Relaxed structures from a DFT study of the reaction O-H* + ZrCp(NMe2)3 → O-Zr(NMe2)3* + CpH (first ligand exchange) on hydroxylated monoclinic ZrO2(-111), with 4.5 bridging OH per nm²

They can include metastable forms and reference structures, such as a clean host or a free molecule. Learned potentials proposed many of the starting structures, and made any amorphous part.

A slab (C11H35N3O78Zr37), relaxed in r2SCAN+rVV10 with the first 45 atoms held:
164
Lattice="11.9703 0 0 -4.9808 11.1149 0 0 0 30" pbc="T T F"
H 0.136 2.003 6.001
H 6.455 5.707 6.001
H 0.808 9.414 6
H 7.439 2.711 6.131
H 1.79 6.416 6.131
H -3.862 10.115 6.135
O -0.314 2.757 6.399
O 6.005 6.461 6.4
O 0.357 10.167 6.4
O 7.946 3.331 6.665
O 2.297 7.037 6.664
O -3.355 10.739 6.665
O 10.665 0.424 7.316
O 5.014 4.129 7.315
O -0.636 7.834 7.316
O 4.149 0.677 7.63
O 8.146 0.699 7.563
Zr 9.684 2.355 7.648
O -1.501 4.382 7.631
O 2.496 4.404 7.561
Zr 4.033 6.059 7.648
O -3.155 8.109 7.562
O 4.819 8.087 7.63
Zr -1.617 9.764 7.648
Zr 3.741 2.632 8.046
Zr -1.91 6.337 8.046
Zr 4.411 10.042 8.046
Zr 6.226 0.108 8.101
Zr 0.575 3.813 8.1
Zr 6.894 7.518 8.101
O 1.751 2.014 8.175
O 8.07 5.719 8.178
O 2.42 9.424 8.178
Zr 0.501 0.4 8.405
Zr 6.821 4.106 8.405
Zr 1.17 7.811 8.405
O 5.89 2.14 8.743
O 0.24 5.845 8.743
O 6.559 9.55 8.743
O -0.659 2.231 9.026
O 5.661 5.936 9.027
O 0.01 9.641 9.027
O 8.57 3.07 9.241
O 2.919 6.775 9.241
O -2.731 10.48 9.241
O 3.795 3.011 9.993
O -1.848 6.729 9.992
O 4.465 10.429 9.98
O 6.681 0.197 10.308
O 1.037 3.899 10.326
O 7.355 7.598 10.312
O 0.245 0.32 10.544
O 6.563 4.023 10.548
O 0.911 7.722 10.542
Zr 5.557 2.031 10.847
Zr 6.231 9.439 10.842
Zr -0.095 5.741 10.861
O 4.242 0.463 11.018
O -1.406 4.176 11.009
O 4.918 7.87 11.017
Zr 0.396 9.743 11.134
Zr -0.281 2.341 11.172
Zr 6.041 6.046 11.174
Zr 8.618 3.564 11.259
Zr 2.974 7.253 11.259
Zr -2.686 10.96 11.27
O 9.742 1.735 11.416
O 4.091 5.423 11.417
O -1.545 9.143 11.439
Zr 8.428 0.165 11.576
Zr 2.774 3.859 11.597
Zr -2.87 7.571 11.589
O 1.782 1.864 11.899
O 8.104 5.594 11.887
O 2.453 9.28 11.866
O 7.302 1.996 12.104
O 1.654 5.697 12.119
O -4 9.398 12.082
O 5.198 10.304 12.42
O 4.539 2.874 12.457
O -1.1 6.608 12.468
O -0.218 2.857 13.19
O 6.09 6.513 13.201
O 0.487 10.293 13.151
O 8.988 3.67 13.385
O 3.351 7.362 13.395
O -2.334 11.051 13.447
O 8.097 0.049 13.681
O 2.445 3.745 13.708
O -3.179 7.483 13.707
Zr 1.521 1.775 14.035
Zr 7.839 5.488 14.028
Zr 2.232 9.176 14.007
O 0.243 0.189 14.237
O 0.926 7.614 14.239
Zr 7.785 2.099 14.315
O 6.585 3.882 14.266
Zr 2.106 5.794 14.331
Zr -3.573 9.473 14.35
Zr 4.594 3.26 14.399
Zr -1.06 7.022 14.426
Zr 5.247 10.676 14.368
O 6.439 8.876 14.734
Zr -0.579 10.97 14.682
O 9.836 1.542 14.757
Zr -1.346 3.563 14.773
O 4.182 5.213 14.807
Zr 4.975 7.253 14.8
O 5.86 1.492 14.85
O 0.19 5.221 14.866
O -1.474 9.038 14.888
O 3.33 1.708 15.124
O -2.317 5.476 15.079
O 3.97 9.179 15.119
O 1.102 9.978 15.737
O 0.384 2.575 15.768
O 6.732 6.289 15.757
O 8.664 3.152 16.024
O 2.978 6.85 16.025
H 0.888 3.2 16.301
O -3.327 10.236 16.289
H 1.632 10.595 16.253
H 7.245 6.85 16.353
H 2.531 7.598 16.437
H -4.021 10.9 16.394
H 8.201 3.882 16.451
H 5.635 10.87 16.807
H -0.738 6.747 16.856
H -0.464 8.478 17.219
H 5.291 8.464 17.348
H 9.151 5.735 17.389
H -0.451 10.893 17.527
H 2.403 1.421 17.557
C -0.899 7.557 17.604
H -0.256 0.703 17.817
C 6.046 10.968 17.841
N -2.294 7.702 17.947
C -2.844 6.392 18.268
N 6.667 9.761 18.292
C 2.739 0.81 18.382
C 5.703 8.689 18.351
C -1.134 11.052 18.351
H 10.156 0.143 18.451
H -0.294 7.213 18.463
H 8.099 6.475 18.626
Zr -3.228 9.486 18.604
H 6.152 7.781 18.755
H 4.833 8.943 18.978
H -2.265 5.889 19.059
C -1.032 10.418 19.613
C 2.139 0.701 19.656
H -0.285 9.693 19.903
H 1.262 1.233 19.996
N -3.784 8.49 20.371
C -2.087 10.893 20.419
H -1.916 7.525 20.513
H 6.373 9.478 20.741
C -2.792 7.751 21.123
C 7.115 8.875 21.261
H -2.291 10.597 21.437
H 8.777 6.799 21.503
H 6.61 7.996 21.692
H -2.444 8.318 22.004
H 7.49 9.466 22.117

A slab (C11H35N3O78Zr37), relaxed in r2SCAN+rVV10 with the first 45 atoms held:
164
Lattice="11.9703 0 0 -4.9808 11.1149 0 0 0 30" pbc="T T F"
H 0.136 2.003 6.001
H 6.455 5.707 6.001
H 0.808 9.414 6
H 7.439 2.711 6.131
H 1.79 6.416 6.131
H -3.862 10.115 6.135
O -0.314 2.757 6.399
O 6.005 6.461 6.4
O 0.357 10.167 6.4
O 7.946 3.331 6.665
O 2.297 7.037 6.664
O -3.355 10.739 6.665
O 10.665 0.424 7.316
O 5.014 4.129 7.315
O -0.636 7.834 7.316
O 4.149 0.677 7.63
O 8.146 0.699 7.563
Zr 9.684 2.355 7.648
O -1.501 4.382 7.631
O 2.496 4.404 7.561
Zr 4.033 6.059 7.648
O -3.155 8.109 7.562
O 4.819 8.087 7.63
Zr -1.617 9.764 7.648
Zr 3.741 2.632 8.046
Zr -1.91 6.337 8.046
Zr 4.411 10.042 8.046
Zr 6.226 0.108 8.101
Zr 0.575 3.813 8.1
Zr 6.894 7.518 8.101
O 1.751 2.014 8.175
O 8.07 5.719 8.178
O 2.42 9.424 8.178
Zr 0.501 0.4 8.405
Zr 6.821 4.106 8.405
Zr 1.17 7.811 8.405
O 5.89 2.14 8.743
O 0.24 5.845 8.743
O 6.559 9.55 8.743
O -0.659 2.231 9.026
O 5.661 5.936 9.027
O 0.01 9.641 9.027
O 8.57 3.07 9.241
O 2.919 6.775 9.241
O -2.731 10.48 9.241
O 3.791 2.998 9.994
O -1.846 6.727 9.988
O 4.464 10.428 9.982
O 6.678 0.199 10.312
O 1.039 3.891 10.327
O 7.349 7.598 10.306
O 0.247 0.32 10.544
O 6.561 4.02 10.546
O 0.91 7.722 10.543
Zr 5.557 2.03 10.845
Zr 6.227 9.441 10.843
Zr -0.09 5.736 10.854
O 4.243 0.459 11.041
O -1.403 4.177 11.009
O 4.918 7.873 11.028
Zr 0.397 9.743 11.146
Zr -0.281 2.337 11.172
Zr 6.039 6.042 11.171
Zr 8.618 3.571 11.259
Zr 2.972 7.252 11.258
Zr -2.685 10.95 11.282
O 9.739 1.744 11.409
O 4.085 5.42 11.408
O -1.546 9.138 11.442
Zr 8.432 0.17 11.577
Zr 2.773 3.854 11.6
Zr -2.878 7.569 11.573
O 1.783 1.846 11.92
O 8.099 5.598 11.881
O 2.46 9.282 11.86
O 7.303 1.998 12.107
O 1.651 5.694 12.116
O -4.006 9.395 12.077
O 5.218 10.342 12.423
O 4.543 2.884 12.45
O -1.103 6.602 12.454
O -0.218 2.845 13.188
O 6.08 6.487 13.196
O 0.479 10.262 13.171
O 8.979 3.689 13.385
O 3.346 7.353 13.391
O -2.356 11.014 13.496
O 8.096 0.045 13.682
O 2.433 3.745 13.704
O -3.174 7.482 13.683
Zr 7.823 5.498 14.042
Zr 2.237 9.173 14.003
Zr 1.509 1.766 14.057
O 0.924 7.609 14.229
Zr 7.786 2.097 14.304
O 6.586 3.871 14.275
Zr 2.107 5.791 14.326
O 0.269 0.164 14.388
Zr 4.591 3.259 14.392
Zr -1.057 7.019 14.395
Zr -3.608 9.43 14.361
Zr 5.248 10.675 14.378
O 6.402 8.858 14.622
O 9.839 1.561 14.707
Zr -0.564 10.967 14.729
Zr -1.353 3.576 14.764
O 4.168 5.202 14.809
Zr 4.975 7.248 14.792
O 5.859 1.487 14.862
O 0.178 5.242 14.87
O -1.485 9.03 14.948
O 3.324 1.717 15.098
O -2.321 5.495 15.093
O 3.975 9.172 15.123
O 6.721 6.312 15.72
O 1.145 9.948 15.723
O 0.364 2.613 15.766
O 8.674 3.136 16.029
O 2.979 6.849 16.027
H 0.866 3.239 16.298
H 1.65 10.514 16.315
H 8.198 3.862 16.45
H 2.525 7.605 16.415
H 7.139 6.677 16.546
O -3.565 9.442 16.493
H -2.624 9.611 16.696
H 4.603 11.065 16.744
H 11.362 0.263 16.841
H 4.616 0.526 17.057
C 5.491 11.071 17.404
H 9.098 5.516 17.535
C 3.839 0.017 17.624
H 2.322 1.628 17.806
H -2.224 7.133 17.8
H 3.656 9.176 17.846
N 5.66 9.786 18.037
C 2.693 0.666 18.126
H 10.255 0.766 18.119
H -0.202 9.18 18.138
H 6.688 5.084 18.176
C 9.047 6.389 18.197
N 7.701 6.94 18.266
C -0.994 9.898 18.3
Zr 7.521 9.017 18.451
C 4.417 9.328 18.625
C 6.764 5.976 18.816
H 5.763 6.409 18.887
C -2.854 10.964 19.116
H -2.558 6.078 19.187
H 4.561 8.385 19.154
C -2.042 9.783 19.225
H 4.014 10.057 19.345
H 1.347 0.151 19.807
H 7.062 5.641 19.819
H -2.12 9.023 19.993
N 7.137 8.909 20.502
H 5.97 10.657 20.562
H 8.336 7.225 20.887
C 6.456 9.952 21.24
C 7.791 8.005 21.423
H 5.683 9.537 21.904
H 7.15 10.523 21.879
H 7.068 7.51 22.088
H -3.459 8.53 22.072

A slab (C11H35N3O78Zr37), relaxed in r2SCAN+rVV10 with the first 45 atoms held:
164
Lattice="11.9703 0 0 -4.9808 11.1149 0 0 0 30" pbc="T T F"
H 0.136 2.003 6.001
H 6.455 5.707 6.001
H 0.808 9.414 6
H 7.439 2.71 6.131
H 1.79 6.416 6.131
H -3.862 10.115 6.135
O -0.314 2.757 6.399
O 6.005 6.461 6.4
O 0.357 10.167 6.4
O 7.946 3.331 6.665
O 2.297 7.037 6.664
O -3.355 10.739 6.665
O 10.665 0.424 7.316
O 5.014 4.129 7.315
O -0.636 7.834 7.316
O 4.15 0.677 7.63
O 8.146 0.699 7.563
Zr 9.684 2.355 7.648
O -1.501 4.382 7.631
O 2.496 4.404 7.561
Zr 4.033 6.059 7.648
O -3.154 8.109 7.562
O 4.819 8.087 7.63
Zr -1.617 9.764 7.648
Zr 3.741 2.632 8.046
Zr -1.91 6.337 8.046
Zr 4.411 10.042 8.046
Zr 6.226 0.108 8.101
Zr 0.575 3.813 8.1
Zr 6.894 7.518 8.101
O 1.75 2.014 8.175
O 8.07 5.719 8.178
O 2.42 9.424 8.178
Zr 0.501 0.4 8.405
Zr 6.821 4.106 8.405
Zr 1.17 7.811 8.405
O 5.89 2.14 8.743
O 0.24 5.845 8.743
O 6.559 9.55 8.743
O -0.659 2.231 9.026
O 5.661 5.936 9.027
O 0.01 9.641 9.027
O 8.57 3.07 9.241
O 2.919 6.775 9.241
O -2.731 10.48 9.24
O 3.797 3.009 9.986
O -1.852 6.72 9.988
O 4.47 10.428 9.985
O 6.681 0.2 10.321
O 1.034 3.899 10.316
O 7.356 7.602 10.313
O 0.244 0.313 10.548
O 6.564 4.021 10.545
O 0.908 7.727 10.55
Zr 5.563 2.031 10.843
Zr -0.088 5.74 10.848
Zr 6.23 9.44 10.84
O 4.245 0.464 11.031
O -1.406 4.171 11.006
O 4.917 7.874 11.007
Zr -0.284 2.34 11.16
Zr 6.036 6.046 11.167
Zr 0.386 9.759 11.201
Zr 8.62 3.556 11.26
Zr 2.967 7.264 11.254
Zr -2.676 10.957 11.274
O 9.743 1.728 11.415
O 4.092 5.433 11.41
O -1.56 9.132 11.432
Zr 8.425 0.163 11.579
Zr 2.777 3.87 11.578
Zr -2.873 7.561 11.578
O 1.783 1.868 11.876
O 8.099 5.58 11.886
O 2.456 9.29 11.862
O 7.302 1.996 12.113
O 1.653 5.699 12.104
O -4.005 9.395 12.11
O 4.548 2.902 12.429
O -1.113 6.585 12.447
O 5.213 10.294 12.436
O -0.231 2.838 13.186
O 6.098 6.539 13.193
O 0.447 10.234 13.23
O 8.996 3.653 13.394
O 3.351 7.358 13.385
O -2.324 11.042 13.44
O 8.107 0.05 13.682
O 2.439 3.759 13.677
O -3.187 7.465 13.69
Zr 1.525 1.772 13.989
Zr 7.845 5.48 14.019
Zr 2.204 9.182 13.996
O 0.929 7.572 14.212
O 0.257 0.183 14.279
Zr 7.767 2.079 14.331
O 6.591 3.882 14.251
Zr 2.106 5.787 14.317
Zr -3.539 9.475 14.303
Zr 4.601 3.261 14.367
Zr -1.053 6.99 14.392
Zr 5.263 10.667 14.375
O 9.839 1.516 14.814
Zr -1.352 3.539 14.777
O 4.185 5.216 14.801
Zr 4.966 7.242 14.78
O 5.848 1.498 14.881
O 0.19 5.195 14.882
O 6.504 8.896 14.856
O -1.49 8.955 14.906
Zr -0.65 10.971 14.934
O 3.317 1.755 15.039
O -2.323 5.467 15.098
O 3.999 9.165 15.112
O 1.14 9.888 15.709
O 0.411 2.565 15.766
O 6.719 6.274 15.76
O 8.642 3.148 16.033
O 2.979 6.848 16.021
O -2.891 10.543 16.125
H 0.912 3.261 16.207
H 1.471 0.155 16.268
H 7.245 6.914 16.253
H 8.172 3.894 16.424
H 2.529 7.613 16.398
H 1.64 10.396 16.354
H -0.768 6.865 16.848
H 4.453 2.387 17.242
H 2.804 1.767 17.343
H -0.284 8.521 17.264
H 6.371 0.812 17.442
H 9.121 6.021 17.414
N 4.315 0.266 17.465
H 0.112 0.78 17.526
C -0.834 7.645 17.63
H 6.548 9.263 17.569
C 3.815 1.626 17.723
N -2.215 7.951 17.957
C 5.66 0.229 18.053
C -2.961 6.742 18.234
H 1.033 10.32 18.175
C 0.361 0.08 18.316
Zr -2.303 9.964 18.333
H 7.949 6.96 18.361
C 7.037 9.82 18.357
H -0.28 7.226 18.483
H 3.825 1.863 18.797
H 5.684 0.684 19.046
H -2.611 6.245 19.153
C 1.042 0.41 19.513
C 7.491 9.309 19.598
H 1.408 1.389 19.786
H 7.396 8.293 19.948
N -1.064 9.732 20.025
H -1.273 7.648 20.252
C -3.875 10.359 20.312
H 4.06 0.696 20.379
C -0.998 8.531 20.826
C -0.736 10.855 20.874
H 0.011 8.371 21.237
H 0.32 10.845 21.188
H -3.431 10.284 21.292
H -1.682 8.583 21.694
H -1.337 10.853 21.8

A slab (C6H29N3O78Zr37), relaxed in r2SCAN+rVV10 with the first 45 atoms held:
153
Lattice="11.9703 0 0 -4.9808 11.1149 0 0 0 30" pbc="T T F"
H 0.136 2.003 6.001
H 6.455 5.707 6.001
H 0.808 9.414 6
H 7.439 2.711 6.131
H 1.79 6.416 6.131
H -3.862 10.115 6.135
O -0.314 2.757 6.399
O 6.005 6.461 6.4
O 0.357 10.167 6.4
O 7.946 3.331 6.665
O 2.297 7.037 6.664
O -3.355 10.739 6.665
O 10.665 0.424 7.316
O 5.014 4.129 7.315
O -0.636 7.834 7.316
O 4.149 0.677 7.63
O 8.146 0.699 7.563
Zr 9.684 2.355 7.648
O -1.501 4.382 7.631
O 2.496 4.404 7.561
Zr 4.033 6.059 7.648
O -3.155 8.109 7.562
O 4.819 8.087 7.63
Zr -1.617 9.764 7.648
Zr 3.741 2.632 8.046
Zr -1.91 6.337 8.046
Zr 4.411 10.042 8.046
Zr 6.226 0.108 8.101
Zr 0.575 3.813 8.1
Zr 6.894 7.518 8.101
O 1.751 2.014 8.175
O 8.07 5.719 8.178
O 2.42 9.424 8.178
Zr 0.501 0.4 8.405
Zr 6.821 4.106 8.405
Zr 1.17 7.811 8.405
O 5.89 2.14 8.743
O 0.24 5.845 8.743
O 6.559 9.55 8.743
O -0.659 2.231 9.026
O 5.661 5.936 9.027
O 0.01 9.641 9.027
O 8.57 3.07 9.241
O 2.919 6.775 9.241
O -2.731 10.48 9.241
O 3.786 2.989 9.993
O -1.85 6.722 9.997
O 4.462 10.418 9.977
O 6.67 0.198 10.307
O 1.036 3.89 10.339
O 7.359 7.593 10.316
O 0.25 0.315 10.542
O 6.565 4.023 10.544
O 0.912 7.726 10.546
Zr 5.556 2.029 10.839
Zr 6.236 9.434 10.84
Zr -0.107 5.751 10.886
O -1.401 4.169 11.027
O 4.921 7.878 11.038
O 4.244 0.461 11.074
Zr -0.28 2.332 11.163
Zr 6.046 6.043 11.161
Zr 2.971 7.255 11.246
Zr 0.398 9.746 11.169
Zr 8.621 3.56 11.253
Zr -2.683 10.938 11.286
O 9.732 1.741 11.384
O 4.077 5.425 11.387
O -1.548 9.138 11.437
Zr 8.426 0.173 11.561
Zr 2.771 3.861 11.592
Zr -2.84 7.556 11.612
O 1.783 1.832 11.924
O 8.115 5.588 11.893
O 2.461 9.288 11.856
O 7.29 1.994 12.103
O 1.655 5.707 12.127
O -4.001 9.389 12.088
O 4.557 2.909 12.438
O 5.226 10.385 12.397
O -1.084 6.601 12.491
O -0.244 2.77 13.197
O 6.066 6.428 13.177
O 0.457 10.201 13.205
O 8.964 3.627 13.378
O 3.328 7.367 13.384
O -2.377 10.998 13.544
O 8.091 0.046 13.665
O 2.417 3.742 13.686
O -3.143 7.479 13.732
Zr 1.492 1.75 14.048
Zr 7.818 5.478 14.013
Zr 2.204 9.176 13.994
Zr 7.795 2.089 14.312
O 6.595 3.883 14.349
Zr 2.105 5.784 14.311
O 0.928 7.592 14.334
Zr 4.593 3.277 14.369
O 6.33 8.826 14.445
Zr -3.668 9.414 14.371
Zr 5.22 10.655 14.35
O 0.256 0.141 14.508
Zr -1.047 6.964 14.552
O 5.852 1.5 14.849
O 9.823 1.52 14.776
Zr -1.361 3.527 14.777
O 4.167 5.203 14.775
Zr 4.952 7.247 14.76
Zr -0.566 11.053 14.806
O 0.191 5.181 14.853
O -2.338 5.408 15.03
O 3.321 1.768 15.07
O -1.474 9.069 15.098
O 3.958 9.197 15.152
O 6.751 6.407 15.738
O 1.194 10.009 15.723
O 0.382 2.611 15.775
O 8.67 3.119 16.045
O 3.07 6.845 16.019
H 7.249 7.152 16.122
H 0.878 3.305 16.222
H 1.747 10.62 16.218
H 8.202 3.872 16.423
H 2.665 7.636 16.39
O -3.769 8.973 16.402
H 1.812 0.527 16.964
N -1.044 7.04 16.968
H 0.694 8.239 17.047
Zr -2.044 8.971 17.227
N -1.143 10.989 17.165
H 0.986 6.522 17.331
H 9.304 5.779 17.448
H 2.932 1.782 17.468
H -1.088 4.981 17.48
C 0.28 7.339 17.519
C 2.698 0.718 17.576
C -1.617 5.921 17.708
H 5.443 1.132 17.785
H 0.732 10.512 18.04
C 4.958 0.185 18.061
H 2.433 0.521 18.624
H 0.241 7.487 18.61
H -1.542 6.088 18.791
H 7.586 8.403 18.907
H 4.61 0.283 19.096
N -2.351 8.812 19.284
C -3.688 8.472 19.746
H -0.433 9.17 20.072
H 8.271 7.506 20.275
C -1.441 8.903 20.402
H -4.079 9.228 20.444
H -1.37 7.951 20.953
H -1.764 9.666 21.128

A slab (C6H29N3O78Zr37), relaxed in r2SCAN+rVV10 with the first 45 atoms held:
153
Lattice="11.9703 0 0 -4.9808 11.1149 0 0 0 30" pbc="T T F"
H 0.136 2.003 6.001
H 6.455 5.707 6.001
H 0.808 9.414 6
H 7.439 2.71 6.131
H 1.79 6.416 6.131
H -3.862 10.115 6.135
O -0.314 2.757 6.399
O 6.005 6.461 6.4
O 0.357 10.167 6.4
O 7.946 3.331 6.665
O 2.297 7.037 6.664
O -3.355 10.739 6.665
O 10.665 0.424 7.316
O 5.014 4.129 7.315
O -0.636 7.834 7.316
O 4.15 0.677 7.63
O 8.146 0.699 7.563
Zr 9.684 2.355 7.648
O -1.501 4.382 7.631
O 2.496 4.404 7.561
Zr 4.033 6.059 7.648
O -3.154 8.109 7.562
O 4.819 8.087 7.63
Zr -1.617 9.764 7.648
Zr 3.741 2.632 8.046
Zr -1.91 6.337 8.046
Zr 4.411 10.042 8.046
Zr 6.226 0.108 8.101
Zr 0.575 3.813 8.1
Zr 6.894 7.518 8.101
O 1.75 2.014 8.175
O 8.07 5.719 8.178
O 2.42 9.424 8.178
Zr 0.501 0.4 8.405
Zr 6.821 4.106 8.405
Zr 1.17 7.811 8.405
O 5.89 2.14 8.743
O 0.24 5.845 8.743
O 6.559 9.55 8.743
O -0.659 2.231 9.026
O 5.661 5.936 9.027
O 0.01 9.641 9.027
O 8.57 3.07 9.241
O 2.919 6.775 9.241
O -2.731 10.48 9.24
O 3.786 2.987 9.994
O -1.85 6.722 9.995
O 4.461 10.417 9.978
O 6.67 0.197 10.308
O 1.036 3.889 10.338
O 7.358 7.593 10.315
O 0.25 0.315 10.541
O 6.565 4.022 10.544
O 0.913 7.725 10.547
Zr 5.556 2.029 10.841
Zr 6.236 9.433 10.839
Zr -0.107 5.751 10.885
O -1.402 4.17 11.027
O 4.92 7.878 11.043
O 4.245 0.461 11.078
Zr -0.279 2.332 11.161
Zr 6.045 6.042 11.16
Zr 2.97 7.252 11.248
Zr 0.397 9.745 11.167
Zr 8.62 3.56 11.253
Zr -2.685 10.939 11.287
O 9.732 1.742 11.384
O 4.078 5.423 11.384
O -1.55 9.141 11.436
Zr 8.427 0.174 11.562
Zr 2.771 3.86 11.594
Zr -2.842 7.558 11.61
O 1.783 1.832 11.925
O 8.114 5.587 11.893
O 2.461 9.286 11.858
O 7.291 1.994 12.106
O 1.655 5.702 12.128
O -4.005 9.391 12.09
O 4.559 2.911 12.44
O 5.235 10.394 12.396
O -1.086 6.609 12.483
O -0.236 2.773 13.191
O 6.063 6.425 13.176
O 0.452 10.191 13.206
O 8.967 3.626 13.381
O 3.319 7.359 13.387
O -2.395 11.001 13.544
O 8.092 0.042 13.665
O 2.416 3.734 13.689
O -3.145 7.481 13.727
Zr 7.812 5.48 14.014
Zr 2.2 9.168 13.995
Zr 1.495 1.761 14.053
Zr 7.802 2.086 14.318
Zr 2.097 5.772 14.323
Zr 5.218 10.647 14.349
Zr 4.598 3.272 14.373
O 6.6 3.879 14.358
O 0.928 7.584 14.351
O 6.329 8.824 14.441
Zr -3.669 9.411 14.379
Zr -1.054 6.963 14.543
O 0.261 0.139 14.583
O 9.826 1.508 14.792
Zr -1.355 3.551 14.764
O 0.164 5.166 14.788
O 4.168 5.199 14.766
Zr 4.947 7.241 14.76
Zr -0.564 11.049 14.805
O 5.859 1.495 14.853
O -2.354 5.423 15.037
O 3.329 1.757 15.066
O -1.475 9.072 15.094
O 3.956 9.193 15.152
O 6.745 6.407 15.737
O 1.194 10.008 15.723
O 0.335 2.599 15.783
O 8.686 3.123 16.048
O 3.075 6.837 16.02
H 7.247 7.148 16.124
H 0.029 1.81 16.245
H 1.747 10.626 16.21
H 8.22 3.878 16.424
H 2.669 7.626 16.393
O -3.761 8.95 16.409
H 1.811 0.459 16.959
N -1.026 7.03 16.958
H 0.708 8.236 17.041
Zr -2.029 8.954 17.225
N -1.138 10.979 17.164
H 1.003 6.519 17.337
H 2.89 1.761 17.437
H 9.331 5.758 17.44
H -1.052 4.972 17.474
C 0.294 7.337 17.515
C 2.69 0.693 17.568
C -1.592 5.906 17.7
H 5.423 1.152 17.787
H 0.744 10.536 18.038
C 4.956 0.195 18.06
H 2.43 0.507 18.619
H 0.246 7.49 18.604
H -1.519 6.078 18.782
H 7.611 8.396 18.928
H 4.605 0.284 19.096
N -2.321 8.802 19.285
C -3.654 8.468 19.761
H -0.398 9.169 20.055
H 8.306 7.505 20.295
C -1.404 8.913 20.395
H -4.036 9.229 20.458
H -1.334 7.973 20.966
H -1.721 9.693 21.107

A slab (C6H29N3O78Zr37), relaxed in r2SCAN+rVV10 with the first 45 atoms held:
153
Lattice="11.9703 0 0 -4.9808 11.1149 0 0 0 30" pbc="T T F"
H 0.136 2.003 6.001
H 6.455 5.707 6.001
H 0.808 9.414 6
H 7.439 2.71 6.131
H 1.79 6.416 6.131
H -3.862 10.115 6.135
O -0.314 2.757 6.399
O 6.005 6.461 6.4
O 0.357 10.167 6.4
O 7.946 3.331 6.665
O 2.297 7.037 6.664
O -3.355 10.739 6.665
O 10.665 0.424 7.316
O 5.014 4.129 7.315
O -0.636 7.834 7.316
O 4.15 0.677 7.63
O 8.146 0.699 7.563
Zr 9.684 2.355 7.648
O -1.501 4.382 7.631
O 2.496 4.404 7.561
Zr 4.033 6.059 7.648
O -3.154 8.109 7.562
O 4.819 8.087 7.63
Zr -1.617 9.764 7.648
Zr 3.741 2.632 8.046
Zr -1.91 6.337 8.046
Zr 4.411 10.042 8.046
Zr 6.226 0.108 8.101
Zr 0.575 3.813 8.1
Zr 6.894 7.518 8.101
O 1.75 2.014 8.175
O 8.07 5.719 8.178
O 2.42 9.424 8.178
Zr 0.501 0.4 8.405
Zr 6.821 4.106 8.405
Zr 1.17 7.811 8.405
O 5.89 2.14 8.743
O 0.24 5.845 8.743
O 6.559 9.55 8.743
O -0.659 2.231 9.026
O 5.661 5.936 9.027
O 0.01 9.641 9.027
O 8.57 3.07 9.241
O 2.919 6.775 9.241
O -2.731 10.48 9.24
O 3.786 2.987 9.994
O -1.851 6.722 9.995
O 4.461 10.417 9.978
O 6.67 0.197 10.308
O 1.036 3.889 10.338
O 7.358 7.593 10.315
O 0.25 0.315 10.541
O 6.565 4.022 10.544
O 0.913 7.725 10.547
Zr 5.556 2.029 10.84
Zr 6.236 9.433 10.839
Zr -0.107 5.751 10.885
O -1.402 4.17 11.027
O 4.921 7.878 11.043
O 4.245 0.461 11.079
Zr -0.279 2.332 11.161
Zr 6.045 6.042 11.16
Zr 2.97 7.252 11.248
Zr 0.397 9.745 11.167
Zr 8.62 3.56 11.253
Zr -2.685 10.939 11.287
O 9.732 1.742 11.384
O 4.078 5.423 11.384
O -1.55 9.141 11.436
Zr 8.427 0.174 11.562
Zr 2.771 3.86 11.594
Zr -2.842 7.558 11.61
O 1.783 1.832 11.925
O 8.114 5.587 11.893
O 2.461 9.286 11.858
O 7.291 1.994 12.106
O 1.655 5.702 12.128
O -4.005 9.391 12.089
O 4.559 2.911 12.44
O 5.236 10.394 12.396
O -1.086 6.609 12.483
O -0.236 2.773 13.191
O 6.064 6.425 13.176
O 0.452 10.191 13.206
O 8.967 3.625 13.381
O 3.319 7.36 13.387
O -2.395 11.001 13.544
O 8.093 0.042 13.665
O 2.416 3.733 13.689
O -3.145 7.481 13.727
Zr 7.812 5.479 14.014
Zr 2.2 9.168 13.995
Zr 1.495 1.761 14.053
Zr 7.803 2.086 14.319
Zr 2.097 5.772 14.323
Zr 5.218 10.647 14.349
Zr 4.597 3.273 14.373
O 6.599 3.879 14.358
O 0.928 7.584 14.351
O 6.329 8.824 14.441
Zr -3.669 9.411 14.38
Zr -1.054 6.963 14.543
O 0.262 0.139 14.583
O 9.826 1.508 14.792
Zr -1.355 3.551 14.764
O 0.164 5.165 14.787
O 4.168 5.2 14.765
Zr 4.947 7.241 14.76
Zr -0.565 11.05 14.805
O 5.859 1.494 14.853
O -2.354 5.423 15.037
O 3.329 1.758 15.067
O -1.476 9.072 15.094
O 3.956 9.193 15.152
O 6.744 6.407 15.738
O 1.194 10.008 15.723
O 0.336 2.599 15.783
O 8.685 3.122 16.048
O 3.076 6.837 16.019
H 7.246 7.146 16.126
H 0.03 1.81 16.246
H 1.747 10.625 16.211
H 8.218 3.877 16.424
H 2.669 7.626 16.393
O -3.762 8.949 16.409
H 1.806 0.454 16.962
N -1.024 7.03 16.957
H 0.71 8.236 17.042
Zr -2.029 8.953 17.226
N -1.142 10.979 17.166
H 1.005 6.518 17.335
H 2.883 1.759 17.436
H 9.331 5.761 17.441
H -1.053 4.972 17.476
C 0.297 7.336 17.514
C 2.685 0.691 17.569
C -1.591 5.907 17.7
H 5.419 1.16 17.775
H 0.744 10.547 18.036
C 4.954 0.203 18.056
H 2.426 0.506 18.621
H 0.249 7.486 18.604
H -1.517 6.081 18.782
H 7.621 8.332 18.951
H 4.608 0.299 19.092
N -2.32 8.792 19.285
C -3.636 8.418 19.775
H -0.396 9.2 20.032
H 8.358 7.452 20.303
C -1.392 8.919 20.385
H -4.031 9.163 20.482
H -1.291 7.978 20.949
H -1.716 9.688 21.104
